Monoclinic La3Zn2Cd4 from first principles

La3Zn2Cd4 was derived from La3Zn2In4 (C2/m; itself a constructed crystal) by replacing In by Cd.

How was it computed?
We optimised the atoms and lattice with plane-wave PBEsol in VASP, keeping the symmetry. For comparison we relaxed it with the machine-learned potential SevenNet-0.

Computing times, on virtual CPUs of a shared Intel Xeon server
Method | k-points | One run
PBEsol (VASP) | 7×7×4 | 3.1 min on 4 CPUs
SevenNet-0 | n/a | under 1 s on 1 CPU
One run is the wall time to compute the 9-atom cell from scratch, at fixed geometry with those k-points, plus any analysis of its bands, orbitals and charges, which differs between methods.

The density of states is a broadened average over interpolated bands, and can be 20% or more from the value at the Fermi level itself.

What does the calculation predict?
Method | Formation energy (eV/atom) | Volume per atom (Å³) | Bulk modulus (GPa) | Density of states at E_F (states/eV per atom)
PBEsol | −0.342 | 24.15 | n/a | 0.76
SevenNet-0 | −0.361 | 26.04 | 45 | n/a

It has no band gap in PBEsol.

What is known of its stability?
At 0 K, SevenNet-0 finds no imaginary vibration in a supercell of 36 atoms.

Where are the atoms?
Monoclinic, C2/m (No. 12), with a = 10.983 Å, b = 4.915 Å, c = 9.177 Å, β = 118.7°
Zn 4i (0.6058, 0, 0.273)
Cd 4i (0.0531, 0, 0.382), 4i (0.7195, 0, 0.059)
La 2a (0, 0, 0), 4i (0.3335, 0, 0.340)